Relaxed structures from a DFT study of C on O's site next to C on O's site in ZrO2 (P21/c); at a 3-fold site of O

They can include metastable forms, forms that only their symmetry keeps from distorting, and reference structures, such as a clean host or a free molecule. Many lattices were held, and may come from another functional. Learned potentials proposed many of the starting structures, and made any amorphous part.

A supercell with the defect (2 C, 46 O and 24 Zr atoms, charge +2), relaxed in r2SCAN:
72
Lattice="-6.0151 5.2249 5.2704 -6.0151 -5.2249 5.2704 3.43 0 10.5114" pbc="T T T"
Zr -1.395 -0.154 3.637
C -3.695 0.284 4.164
Zr -4.729 2.462 4.232
C -3.461 -0.891 4.51
O -1.052 1.29 5.128
O -0.694 -1.289 5.299
O -5.876 -1.302 5.392
O -5.764 3.961 5.363
O -3.895 -3.407 5.997
O -4.015 1.899 6.229
Zr -2.154 -2.41 6.42
Zr -2.189 2.816 6.365
Zr -5.088 0.201 6.761
Zr 0.047 0.222 6.793
O -3.381 -0.917 7.114
O -6.642 -3.867 7.762
O -6.683 1.324 7.79
O -1.547 1.331 7.762
O -6.217 -1.333 8.01
O -1.029 -1.35 7.991
O -6.069 3.846 7.963
O -4.377 -4.365 8.691
O -4.363 0.806 8.719
O 0.767 0.866 8.708
O -9.505 0.956 8.738
Zr -7.781 -0.203 9.003
Zr -2.607 -0.22 8.987
Zr 2.486 -0.238 8.975
Zr -5.504 -2.764 9.427
Zr -5.486 2.327 9.415
O -8.928 -1.858 9.637
O -3.774 -1.755 9.715
O -3.787 3.463 9.696
O -1.969 1.244 10.419
O -7.139 1.301 10.413
O -1.459 -1.274 10.626
O -6.639 -1.245 10.63
O -4.793 -3.483 11.349
O -4.777 1.723 11.339
O 0.333 1.695 11.446
Zr -3.079 -2.417 11.622
Zr -3.036 2.811 11.635
Zr -0.838 0.117 12.016
Zr -11.023 0.244 12.001
Zr -5.979 0.21 12.055
O -4.262 -0.872 12.338
O -9.298 -0.769 12.263
O -4.269 4.319 12.334
O 0.97 -0.862 12.435
O -2.435 -3.922 13.039
O -2.251 1.311 13.072
O -7.549 1.362 13.056
O -1.985 -1.412 13.213
O -7.073 -1.36 13.289
O -1.937 3.877 13.273
O -5.215 0.875 13.973
Zr -8.642 -0.221 14.273
Zr -3.522 -0.235 14.257
Zr -1.392 -2.876 14.655
Zr -6.434 -2.835 14.701
Zr -6.396 2.382 14.698
O -4.721 -1.757 14.99
O -4.678 3.481 15.005
O -2.841 -3.974 15.663
O -7.979 1.258 15.679
O -2.854 1.265 15.672
O -7.501 -1.28 15.924
O -5.666 1.757 16.624
Zr -3.977 -2.366 16.905
Zr -3.91 2.797 16.889
Zr -6.853 0.223 17.32
O -5.128 -0.845 17.617

A supercell with the defect (2 C, 46 O and 24 Zr atoms, charge +2), relaxed in HSE06:
72
Lattice="-6.0151 5.2249 5.2704 -6.0151 -5.2249 5.2704 3.43 0 10.5114" pbc="T T T"
Zr -1.398 -0.154 3.634
C -3.695 0.289 4.16
Zr -4.735 2.467 4.242
C -3.475 -0.886 4.502
O -1.04 1.292 5.119
O -0.715 -1.289 5.301
O -5.881 -1.302 5.394
O -5.774 3.958 5.372
O -3.882 -3.422 5.976
O -4.005 1.887 6.212
Zr -2.156 -2.413 6.422
Zr -2.193 2.823 6.365
Zr -5.081 0.205 6.762
Zr 0.051 0.226 6.794
O -3.39 -0.935 7.123
O -6.638 -3.873 7.758
O -6.672 1.323 7.786
O -1.535 1.331 7.754
O -1.041 -1.35 7.996
O -6.228 -1.334 8.016
O -6.079 3.848 7.972
O -4.361 -4.338 8.668
O -4.349 0.826 8.696
O 0.777 0.885 8.688
O -9.497 0.969 8.716
Zr -7.784 -0.205 9
Zr -2.61 -0.222 8.98
Zr 2.48 -0.241 8.974
Zr -5.5 -2.764 9.43
Zr -5.481 2.324 9.416
O -8.944 -1.832 9.663
O -3.79 -1.729 9.737
O -3.801 3.484 9.719
O -1.956 1.245 10.409
O -7.125 1.3 10.409
O -1.47 -1.275 10.631
O -6.65 -1.246 10.638
O -4.778 -3.504 11.327
O -4.762 1.7 11.317
O 0.344 1.681 11.428
Zr -3.083 -2.414 11.621
Zr -3.04 2.813 11.635
Zr -0.836 0.118 12.009
Zr -11.018 0.248 12.005
Zr -5.974 0.211 12.056
O -9.315 -0.789 12.291
O -4.276 -0.894 12.362
O 0.964 -0.871 12.446
O -4.285 4.299 12.357
O -2.424 -3.923 13.033
O -7.536 1.36 13.048
O -2.234 1.312 13.065
O -1.997 -1.412 13.216
O -7.085 -1.357 13.299
O -1.953 3.877 13.282
O -5.198 0.896 13.952
Zr -8.646 -0.222 14.277
Zr -3.524 -0.238 14.255
Zr -1.391 -2.881 14.651
Zr -6.429 -2.835 14.705
Zr -6.388 2.379 14.701
O -4.731 -1.738 15.01
O -4.691 3.5 15.027
O -2.828 -3.975 15.656
O -7.965 1.26 15.672
O -2.846 1.269 15.669
O -7.513 -1.282 15.933
O -5.653 1.738 16.604
Zr -3.977 -2.362 16.902
Zr -3.913 2.799 16.892
Zr -6.847 0.225 17.324
O -5.138 -0.863 17.636

A supercell with the defect (2 C, 46 O and 24 Zr atoms, charge +2), relaxed in PBEsol:
72
Lattice="-6.0151 5.2249 5.2704 -6.0151 -5.2249 5.2704 3.43 0 10.5114" pbc="T T T"
Zr -1.401 -0.158 3.639
C -3.699 0.278 4.171
Zr -4.729 2.456 4.235
C -3.46 -0.904 4.535
O -1.051 1.291 5.13
O -0.695 -1.286 5.302
O -5.875 -1.304 5.389
O -5.766 3.957 5.367
O -3.887 -3.42 5.988
O -4.003 1.889 6.213
Zr -2.155 -2.4 6.412
Zr -2.184 2.824 6.366
Zr -5.089 0.207 6.755
Zr 0.048 0.227 6.794
O -3.389 -0.925 7.118
O -6.643 -3.869 7.763
O -6.678 1.322 7.786
O -1.542 1.331 7.762
O -6.222 -1.336 8.01
O -1.033 -1.35 7.992
O -6.075 3.843 7.966
O -4.37 -4.355 8.682
O -4.352 0.818 8.704
O 0.777 0.874 8.698
O -9.5 0.961 8.727
Zr -7.779 -0.209 8.999
Zr -2.604 -0.227 8.986
Zr 2.49 -0.246 8.975
Zr -5.507 -2.773 9.429
Zr -5.487 2.32 9.416
O -8.933 -1.848 9.646
O -3.785 -1.744 9.722
O -3.795 3.474 9.708
O -1.967 1.244 10.417
O -7.132 1.301 10.41
O -1.464 -1.273 10.626
O -6.642 -1.243 10.631
O -4.786 -3.491 11.339
O -4.765 1.713 11.329
O 0.338 1.689 11.431
Zr -3.079 -2.408 11.621
Zr -3.032 2.821 11.634
Zr -0.844 0.124 12.016
Zr -11.027 0.25 12.005
Zr -5.98 0.22 12.053
O -4.268 -0.88 12.348
O -9.311 -0.783 12.278
O -4.276 4.309 12.346
O 0.962 -0.862 12.444
O -2.434 -3.919 13.036
O -2.244 1.316 13.072
O -7.546 1.363 13.051
O -1.984 -1.409 13.214
O -7.075 -1.36 13.29
O -1.939 3.878 13.274
O -5.206 0.884 13.964
Zr -8.64 -0.227 14.272
Zr -3.519 -0.242 14.256
Zr -1.391 -2.883 14.654
Zr -6.435 -2.843 14.7
Zr -6.397 2.376 14.697
O -4.726 -1.749 14.997
O -4.686 3.49 15.016
O -2.837 -3.978 15.663
O -7.975 1.259 15.676
O -2.852 1.264 15.671
O -7.503 -1.278 15.924
O -5.66 1.753 16.617
Zr -3.979 -2.361 16.904
Zr -3.909 2.806 16.891
Zr -6.856 0.233 17.319
O -5.136 -0.852 17.623

A supercell with the defect (2 C, 46 O and 24 Zr atoms, charge +2), relaxed in RPBE:
72
Lattice="-6.0151 5.2249 5.2704 -6.0151 -5.2249 5.2704 3.43 0 10.5114" pbc="T T T"
Zr -1.399 -0.156 3.635
C -3.698 0.284 4.169
Zr -4.723 2.454 4.228
C -3.452 -0.902 4.516
O -1.066 1.287 5.134
O -0.682 -1.286 5.294
O -5.868 -1.3 5.39
O -5.753 3.964 5.359
O -3.907 -3.39 6.02
O -4.02 1.909 6.245
Zr -2.154 -2.402 6.414
Zr -2.185 2.814 6.364
Zr -5.091 0.202 6.761
Zr 0.046 0.223 6.791
O -3.371 -0.898 7.099
O -6.651 -3.862 7.763
O -6.693 1.326 7.793
O -1.56 1.332 7.769
O -1.017 -1.353 7.985
O -6.207 -1.337 8.005
O -6.065 3.84 7.957
O -4.396 -4.396 8.717
O -4.379 0.781 8.748
O 0.751 0.84 8.733
O -9.51 0.946 8.76
Zr -7.779 -0.207 9.002
Zr -2.604 -0.222 8.99
Zr 2.49 -0.24 8.974
Zr -5.506 -2.768 9.427
Zr -5.488 2.326 9.415
O -8.913 -1.884 9.609
O -3.755 -1.787 9.687
O -3.769 3.437 9.671
O -1.982 1.243 10.427
O -7.153 1.303 10.413
O -1.448 -1.269 10.62
O -6.63 -1.241 10.624
O -4.815 -3.451 11.378
O -4.795 1.754 11.367
O 0.32 1.713 11.469
Zr -3.078 -2.413 11.623
Zr -3.032 2.813 11.636
Zr -0.84 0.121 12.022
Zr -11.024 0.243 12.001
Zr -5.984 0.215 12.053
O -9.286 -0.753 12.238
O -4.241 -0.839 12.308
O -4.252 4.346 12.306
O 0.971 -0.853 12.424
O -2.446 -3.917 13.043
O -2.261 1.313 13.08
O -7.563 1.365 13.06
O -1.972 -1.413 13.212
O -7.061 -1.364 13.281
O -1.923 3.874 13.268
O -5.234 0.848 13.999
Zr -8.639 -0.225 14.273
Zr -3.52 -0.236 14.256
Zr -1.39 -2.875 14.659
Zr -6.438 -2.839 14.701
Zr -6.401 2.379 14.697
O -4.705 -1.782 14.964
O -4.664 3.456 14.979
O -2.851 -3.976 15.668
O -7.992 1.254 15.684
O -2.863 1.26 15.676
O -7.487 -1.276 15.918
O -5.681 1.781 16.646
Zr -3.978 -2.365 16.904
Zr -3.908 2.798 16.888
Zr -6.856 0.228 17.321
O -5.115 -0.823 17.593
